Relaxed crystal structures

Ho2CdGe2 (P4/mbm), relaxed in r2SCAN:
{"group": "P4/mbm", "cell": {"a": 7.24, "c": 4.161}, "sites": [["Ho", "4g", 0.1783, 0.6783, 0], ["Cd", "2b", 0, 0, 0.5], ["Ge", "4h", 0.3785, 0.8785, 0.5]]}

Sc2CdGe2 (P4/mbm), relaxed in r2SCAN:
{"group": "P4/mbm", "cell": {"a": 7.019, "c": 3.932}, "sites": [["Sc", "4g", 0.1774, 0.6774, 0], ["Cd", "2b", 0, 0, 0.5], ["Ge", "4h", 0.3764, 0.8764, 0.5]]}
